Relaxed surfaces of Si11C12Ge (P31m)

Miller indices refer to the conventional cell with roughly a = 5.3 Å, c = 20.1 Å. A slab's termination, or an adsorbate's site, needn't be the most stable one. Unless it was free, the lattice is the bulk crystal's, which may come from another functional.

A (10-10) slab (72 C, 6 Ge and 66 Si atoms), relaxed in r2SCAN+rVV10:
144
Lattice="5.3034 0 0 0 20.0619 0 0 0 26.1566" pbc="T T F"
C 1.816 1.867 6.758
C 5.291 4.435 6.892
C 1.752 6.899 6.938
C 1.774 11.931 6.878
C 3.545 14.38 6.944
C 1.783 16.869 6.927
C 3.52 19.374 6.935
Ge 0.12 2.611 6.976
C 0.014 9.407 6.966
Si 1.955 0.13 7.07
Si 1.597 5.168 7.088
Si 0.163 7.675 7.126
Si 1.591 10.198 7.119
Si 3.37 12.657 7.148
Si 1.946 15.142 7.11
Si 3.368 17.648 7.117
Si 2.626 2.524 8.302
C 4.339 1.841 8.361
C 2.646 4.411 8.412
Si 4.397 5.066 8.376
C 4.394 6.945 8.436
Si 2.644 7.574 8.403
C 2.652 9.448 8.432
Si 4.406 10.065 8.426
Si 0.897 12.567 8.39
C 0.887 14.436 8.447
Si 4.437 15.057 8.407
C 4.442 16.934 8.437
Si 0.893 17.561 8.388
C 0.887 19.445 8.393
Si 4.426 20.048 8.387
C 4.443 11.93 8.453
C 1.801 1.875 9.875
Si 1.791 0.011 9.969
Ge 5.288 2.538 9.951
C 5.276 4.499 9.97
Si 1.754 5.085 9.979
C 1.772 6.968 9.984
Si 5.299 7.582 10.003
C 5.284 9.464 10
Si 1.753 10.084 10.006
C 1.766 11.96 9.986
Si 3.541 12.58 10.009
C 3.559 14.462 9.996
Si 1.786 15.082 10.002
C 1.769 16.966 9.984
Si 3.546 17.581 10
C 3.566 19.463 9.984
Si 4.432 0.006 11.533
Ge 2.634 2.535 11.504
C 2.634 4.496 11.527
Si 4.413 5.08 11.53
C 4.416 6.962 11.54
Si 2.642 7.578 11.533
C 2.644 9.463 11.536
Si 4.415 10.078 11.538
C 4.426 11.955 11.54
Si 0.894 12.578 11.531
C 0.898 14.461 11.537
Si 4.43 15.078 11.535
C 4.43 16.961 11.536
Si 0.899 17.579 11.527
C 0.904 19.463 11.519
C 4.444 1.87 11.566
Si 1.773 0.01 13.078
C 1.71 1.871 13.078
Si 5.293 2.535 13.078
C 5.285 4.432 13.078
Si 1.748 5.084 13.078
C 1.76 6.965 13.078
Si 5.298 7.589 13.078
C 5.294 9.468 13.078
Si 1.76 10.083 13.078
C 1.771 11.959 13.078
Si 3.542 12.581 13.078
C 3.551 14.463 13.078
Si 1.781 15.082 13.078
C 1.774 16.965 13.078
Si 3.545 17.582 13.078
C 3.549 19.463 13.078
Si 4.432 0.006 14.623
C 4.444 1.87 14.59
C 2.634 4.496 14.63
Si 4.413 5.08 14.626
C 4.416 6.962 14.616
Si 2.642 7.578 14.624
C 2.644 9.463 14.62
Si 4.415 10.078 14.619
C 4.426 11.955 14.616
Si 0.894 12.578 14.625
C 0.898 14.461 14.619
Si 4.43 15.078 14.622
C 4.43 16.961 14.62
Si 0.899 17.579 14.63
C 0.904 19.463 14.638
Ge 2.634 2.535 14.652
Si 3.541 12.58 16.147
Si 1.791 0.011 16.188
Ge 5.288 2.538 16.206
C 5.276 4.499 16.186
Si 1.754 5.085 16.178
C 1.772 6.968 16.172
Si 5.299 7.582 16.154
C 5.284 9.464 16.156
Si 1.753 10.084 16.15
C 1.766 11.96 16.17
C 3.559 14.462 16.161
Si 1.786 15.082 16.154
C 1.769 16.966 16.173
Si 3.546 17.581 16.157
C 3.566 19.463 16.173
C 1.801 1.875 16.281
C 2.646 4.411 17.745
C 4.394 6.945 17.72
C 2.652 9.448 17.724
Si 4.406 10.065 17.731
C 4.443 11.93 17.704
C 0.887 14.436 17.71
Si 4.437 15.057 17.749
C 4.442 16.934 17.719
C 4.339 1.841 17.795
Si 4.397 5.066 17.78
Si 2.644 7.574 17.753
Si 0.897 12.567 17.766
Si 0.893 17.561 17.769
C 0.887 19.445 17.764
Si 4.426 20.048 17.77
Si 2.626 2.524 17.855
Si 0.163 7.675 19.031
Si 1.591 10.198 19.038
Si 3.37 12.657 19.008
Si 1.946 15.142 19.046
Si 3.368 17.648 19.04
Si 1.955 0.13 19.087
Si 1.597 5.168 19.068
Ge 0.12 2.611 19.18
C 1.752 6.899 19.219
C 0.014 9.407 19.191
C 3.545 14.38 19.212
C 1.783 16.869 19.23
C 3.52 19.374 19.222
C 5.291 4.435 19.265
C 1.774 11.931 19.278
C 1.816 1.867 19.399

A (11-20) slab (96 C, 8 Ge and 88 Si atoms), relaxed in r2SCAN+rVV10 with the first 72 atoms held:
192
Lattice="9.1857 0 0 0 20.0619 0 0 0 23.628" pbc="T T F"
C 0 1.865 10.434
Si 0 0.001 10.482
Si 3.069 0.001 10.495
Si 6.116 0.001 10.495
C 3.111 1.865 10.519
C 6.075 1.865 10.519
Si 0 5.093 10.483
Si 3.069 5.093 10.495
Si 6.117 5.093 10.495
C 0 6.972 10.485
C 3.067 6.972 10.493
C 6.119 6.972 10.493
Si 0 10.083 10.491
Si 3.061 10.083 10.49
Si 6.124 10.083 10.49
C 0 11.957 10.491
C 3.062 11.957 10.491
C 6.124 11.957 10.491
Si 0 15.075 10.49
Si 3.062 15.075 10.491
Si 6.124 15.075 10.491
C 0 16.954 10.49
C 3.063 16.954 10.491
C 6.123 16.954 10.491
Ge 1.531 2.541 11.375
Si 4.593 2.531 11.375
Ge 7.655 2.541 11.375
C 4.593 4.432 11.375
C 1.531 4.502 11.375
C 7.655 4.502 11.375
Si 1.531 7.588 11.375
Si 4.593 7.597 11.375
Si 7.655 7.588 11.375
C 1.531 9.468 11.375
C 4.593 9.473 11.375
C 7.655 9.468 11.375
Si 0 12.578 12.259
Si 3.062 12.578 12.259
Si 6.124 12.578 12.259
C 0 14.457 12.258
C 3.062 14.457 12.259
C 6.124 14.457 12.259
Si 0 17.572 12.257
Si 3.06 17.572 12.259
Si 6.125 17.572 12.259
C 0 19.451 12.253
C 3.057 19.451 12.261
C 6.128 19.451 12.261
Si 1.524 0.001 13.147
Si 4.593 0.001 13.134
Si 7.662 0.001 13.147
C 4.593 1.865 13.086
Si 1.524 5.093 13.146
Si 4.593 5.093 13.135
Si 7.662 5.093 13.146
C 1.526 6.972 13.145
C 4.593 6.972 13.137
C 7.659 6.972 13.145
Si 1.531 10.083 13.142
Si 4.593 10.083 13.143
Si 7.654 10.083 13.142
C 1.531 11.957 13.142
C 4.593 11.957 13.143
C 7.654 11.957 13.142
Si 1.531 15.075 13.143
Si 4.593 15.075 13.142
Si 7.655 15.075 13.143
C 1.53 16.954 13.143
C 4.593 16.954 13.141
C 7.656 16.954 13.143
C 1.482 1.865 13.171
C 7.704 1.865 13.171
C 0 14.373 7.036
C 3.062 14.369 7.038
C 6.124 14.369 7.038
C 0 19.381 7.008
C 3.054 19.391 7.013
C 6.132 19.391 7.013
Si 3.049 12.663 7.143
Si 6.137 12.663 7.143
Si 0 12.665 7.156
Si 0 17.682 7.167
Si 3.058 17.689 7.161
Si 6.128 17.689 7.161
Si 4.593 0.038 7.656
Si 1.52 0.051 7.668
Si 7.666 0.051 7.668
C 1.528 11.842 7.741
C 4.593 11.839 7.704
C 7.658 11.842 7.741
C 4.593 1.842 7.752
C 1.475 1.856 7.827
C 7.711 1.856 7.827
Si 1.53 15.037 7.763
Si 4.593 15.04 7.754
Si 7.656 15.037 7.763
C 1.532 16.89 7.798
C 4.593 16.894 7.791
C 7.654 16.89 7.798
C 1.526 6.914 7.905
C 4.593 6.929 7.878
C 7.66 6.914 7.905
Si 1.516 9.991 7.854
Si 7.67 9.991 7.854
Si 1.523 5.173 8.035
Si 4.593 5.196 8.033
Si 7.663 5.173 8.035
Si 4.593 10.065 8.061
Si 0 2.479 8.609
Ge 3.057 2.477 8.587
Ge 6.128 2.477 8.587
C 0 4.386 8.686
C 3.065 4.443 8.681
C 6.121 4.443 8.681
Si 0 7.53 8.662
Si 3.065 7.51 8.655
Si 6.121 7.51 8.655
C 0 9.418 8.705
C 3.053 9.411 8.681
C 6.133 9.411 8.681
Si 1.528 12.6 9.63
Si 4.593 12.612 9.649
Si 7.658 12.6 9.63
C 1.532 14.456 9.601
C 4.593 14.459 9.595
C 7.654 14.456 9.601
Si 1.533 17.61 9.612
Si 4.593 17.609 9.609
Si 7.653 17.61 9.612
C 1.536 19.468 9.609
C 4.593 19.464 9.603
C 7.65 19.468 9.609
Ge 3.052 2.569 14.025
Ge 6.134 2.569 14.025
C 0 4.429 14.036
Si 0 7.63 14.022
Si 3.062 7.624 14.024
Si 6.124 7.624 14.024
C 0 9.48 14.015
C 3.063 9.476 14.018
C 6.123 9.476 14.018
Si 0 2.546 14.061
C 3.063 4.502 14.052
C 6.123 4.502 14.052
C 1.533 14.418 14.945
C 4.593 14.417 14.945
C 7.653 14.418 14.945
Si 1.532 12.53 14.996
Si 4.593 12.528 14.995
Si 7.653 12.53 14.996
Si 1.537 17.515 14.977
Si 4.593 17.488 14.978
Si 7.649 17.515 14.977
C 1.521 19.417 14.954
C 4.593 19.411 14.958
C 7.665 19.417 14.954
Si 0 15.168 15.608
Si 3.062 15.172 15.595
Si 6.124 15.172 15.595
Si 3.047 20.053 15.623
Si 6.139 20.053 15.623
C 0 11.943 15.732
C 3.062 11.943 15.734
C 6.124 11.943 15.734
C 0 16.91 15.722
C 0 6.913 15.832
C 3.07 6.913 15.848
C 6.116 6.913 15.848
C 3.063 16.912 15.751
C 6.123 16.912 15.751
C 0 1.774 15.877
Si 0 5.057 15.866
Si 3.077 5.058 15.899
Si 6.108 5.058 15.899
Si 0 10.142 15.937
Si 3.062 10.145 15.945
Si 6.124 10.145 15.945
Si 0 19.954 15.937
C 3.099 1.731 16.094
C 6.087 1.731 16.094
Si 1.532 7.713 16.468
Si 4.593 7.729 16.473
Si 7.654 7.713 16.468
Si 4.593 2.625 16.589
C 4.593 4.342 16.612
C 1.534 4.416 16.604
C 7.652 4.416 16.604
C 1.53 9.418 16.598
C 4.593 9.431 16.612
C 7.656 9.418 16.598
Ge 1.511 2.623 16.668
Ge 7.675 2.623 16.668

A (10-10) slab (120 C, 10 Ge and 110 Si atoms), relaxed in r2SCAN+rVV10 with the first 80 atoms held:
240
Lattice="5.3034 0 0 0 20.0619 0 0 0 35.3423" pbc="T T F"
Si 4.424 0.001 14.602
C 4.448 1.865 14.56
Ge 2.652 2.541 14.609
C 2.652 4.502 14.609
Si 4.423 5.093 14.602
C 4.422 6.972 14.605
Si 2.652 7.588 14.609
C 2.652 9.468 14.609
Si 4.419 10.083 14.61
C 4.419 11.957 14.61
Si 0.884 12.578 14.609
C 0.884 14.457 14.609
Si 4.42 15.075 14.609
C 4.42 16.954 14.608
Si 0.885 17.572 14.611
C 0.886 19.451 14.614
Si 1.772 0.001 16.148
Ge 0 2.541 16.14
C 0 4.502 16.14
Si 1.772 5.093 16.147
C 1.77 6.972 16.145
Si 0 7.588 16.14
C 0 9.468 16.14
Si 1.767 10.083 16.14
C 1.768 11.957 16.14
Si 3.536 12.578 16.14
C 3.536 14.457 16.14
Si 1.768 15.075 16.141
C 1.768 16.954 16.141
Si 3.537 17.572 16.139
C 3.538 19.451 16.136
C 1.796 1.865 16.189
Si 4.411 0.001 17.671
C 4.363 1.865 17.671
Si 2.652 2.531 17.671
C 2.652 4.432 17.671
Si 4.412 5.093 17.671
C 4.414 6.972 17.671
Si 2.652 7.597 17.671
C 2.652 9.473 17.671
Si 4.42 10.083 17.671
C 4.42 11.957 17.671
Si 0.884 12.578 17.671
C 0.884 14.457 17.671
Si 4.419 15.075 17.671
C 4.418 16.954 17.671
Si 0.882 17.572 17.671
C 0.879 19.451 17.671
Si 1.772 0.001 19.195
C 1.796 1.865 19.153
Ge 0 2.541 19.202
C 0 4.502 19.202
Si 1.772 5.093 19.195
C 1.77 6.972 19.197
Si 0 7.588 19.202
C 0 9.468 19.202
Si 1.767 10.083 19.203
C 1.768 11.957 19.202
Si 3.536 12.578 19.202
C 3.536 14.457 19.202
Si 1.768 15.075 19.202
C 1.768 16.954 19.201
Si 3.537 17.572 19.204
C 3.538 19.451 19.207
Si 4.424 0.001 20.741
Ge 2.652 2.541 20.733
C 2.652 4.502 20.733
Si 4.423 5.093 20.74
C 4.422 6.972 20.738
Si 2.652 7.588 20.733
C 2.652 9.468 20.733
Si 4.419 10.083 20.733
C 4.419 11.957 20.733
Si 0.884 12.578 20.733
C 0.884 14.457 20.733
Si 4.42 15.075 20.733
C 4.42 16.954 20.734
Si 0.885 17.572 20.731
C 0.886 19.451 20.729
C 4.448 1.865 20.782
C 1.815 1.865 6.732
C 5.293 4.435 6.871
C 1.752 6.9 6.921
C 1.772 11.929 6.865
C 3.541 14.378 6.931
C 1.779 16.865 6.91
C 3.517 19.369 6.915
Si 1.952 0.127 7.047
Ge 0.12 2.611 6.952
C 0.012 9.406 6.953
Si 1.598 5.168 7.069
Si 0.163 7.674 7.111
Si 1.588 10.197 7.107
Si 3.368 12.655 7.136
Si 1.941 15.138 7.096
Si 3.364 17.644 7.099
C 4.338 1.839 8.335
Si 2.625 2.522 8.276
C 2.649 4.409 8.39
Si 4.399 5.065 8.356
C 4.394 6.943 8.42
Si 2.645 7.573 8.387
C 2.65 9.447 8.418
Si 4.405 10.063 8.413
C 4.441 11.928 8.441
Si 0.894 12.564 8.378
C 0.882 14.433 8.433
Si 4.432 15.054 8.394
C 4.438 16.931 8.421
Si 0.888 17.558 8.369
C 0.884 19.442 8.37
Si 4.423 20.045 8.365
C 1.8 1.873 9.848
Si 1.787 0.008 9.945
Ge 5.287 2.536 9.925
C 5.28 4.497 9.949
Si 1.757 5.084 9.958
C 1.774 6.967 9.969
Si 5.3 7.58 9.987
C 5.285 9.462 9.988
Si 1.753 10.082 9.993
C 1.763 11.958 9.974
Si 3.538 12.578 9.996
C 3.554 14.46 9.983
Si 1.78 15.079 9.988
C 1.763 16.963 9.967
Si 3.54 17.578 9.982
C 3.561 19.46 9.962
Si 4.427 0.003 11.512
C 4.444 1.867 11.537
Ge 2.634 2.533 11.475
C 2.639 4.495 11.504
Si 4.418 5.078 11.51
C 4.419 6.962 11.525
Si 2.645 7.577 11.517
C 2.645 9.462 11.522
Si 4.416 10.077 11.526
C 4.422 11.954 11.528
Si 0.891 12.575 11.518
C 0.891 14.458 11.523
Si 4.423 15.075 11.522
C 4.423 16.958 11.52
Si 0.893 17.576 11.509
C 0.898 19.46 11.494
C 1.712 1.869 13.047
Si 5.295 2.53 13.048
Si 1.762 0.004 13.055
C 5.293 4.431 13.058
Si 1.758 5.084 13.057
C 1.765 6.967 13.066
Si 5.301 7.59 13.063
C 5.297 9.47 13.069
Si 1.765 10.081 13.066
C 1.767 11.958 13.066
Si 3.538 12.578 13.067
C 3.542 14.459 13.067
Si 1.77 15.077 13.066
C 1.765 16.96 13.063
Si 3.538 17.576 13.062
C 3.54 19.458 13.058
Si 1.762 0.004 22.287
C 1.712 1.869 22.296
Si 5.295 2.53 22.294
C 5.293 4.431 22.285
Si 1.758 5.084 22.285
C 1.765 6.967 22.277
Si 5.301 7.59 22.279
C 5.297 9.47 22.274
Si 1.765 10.081 22.276
C 1.767 11.958 22.276
Si 3.538 12.578 22.275
C 3.542 14.459 22.275
Si 1.77 15.077 22.277
C 1.765 16.96 22.279
Si 3.538 17.576 22.28
C 3.54 19.458 22.284
Si 4.427 0.003 23.831
C 4.444 1.867 23.805
C 2.639 4.495 23.838
Si 4.418 5.078 23.832
C 4.419 6.962 23.818
Si 2.645 7.577 23.825
C 2.645 9.462 23.821
Si 4.416 10.077 23.816
C 4.422 11.954 23.814
Si 0.891 12.575 23.824
C 0.891 14.458 23.819
Si 4.423 15.075 23.82
C 4.423 16.958 23.823
Si 0.893 17.576 23.833
C 0.898 19.46 23.848
Ge 2.634 2.533 23.868
Si 1.753 10.082 25.349
Si 3.538 12.578 25.346
Si 1.787 0.008 25.397
Ge 5.287 2.536 25.418
C 5.28 4.497 25.393
Si 1.757 5.084 25.384
C 1.774 6.967 25.374
Si 5.3 7.58 25.356
C 5.285 9.462 25.355
C 1.763 11.958 25.369
C 3.554 14.46 25.359
Si 1.78 15.079 25.354
C 1.763 16.963 25.375
Si 3.54 17.578 25.36
C 3.561 19.46 25.38
C 1.8 1.873 25.495
C 4.394 6.943 26.922
C 2.65 9.447 26.924
Si 4.405 10.063 26.929
C 4.441 11.928 26.902
C 0.882 14.433 26.909
Si 4.432 15.054 26.949
C 4.438 16.931 26.922
C 4.338 1.839 27.008
C 2.649 4.409 26.953
Si 4.399 5.065 26.986
Si 2.645 7.573 26.955
Si 0.894 12.564 26.965
Si 0.888 17.558 26.973
C 0.884 19.442 26.973
Si 4.423 20.045 26.978
Si 2.625 2.522 27.066
Si 0.163 7.674 28.232
Si 1.588 10.197 28.236
Si 3.368 12.655 28.207
Si 1.941 15.138 28.246
Si 3.364 17.644 28.243
Si 1.952 0.127 28.295
Si 1.598 5.168 28.274
Ge 0.12 2.611 28.391
C 1.752 6.9 28.421
C 0.012 9.406 28.389
C 3.541 14.378 28.411
C 1.779 16.865 28.432
C 3.517 19.369 28.428
C 5.293 4.435 28.472
C 1.772 11.929 28.477
C 1.815 1.865 28.611
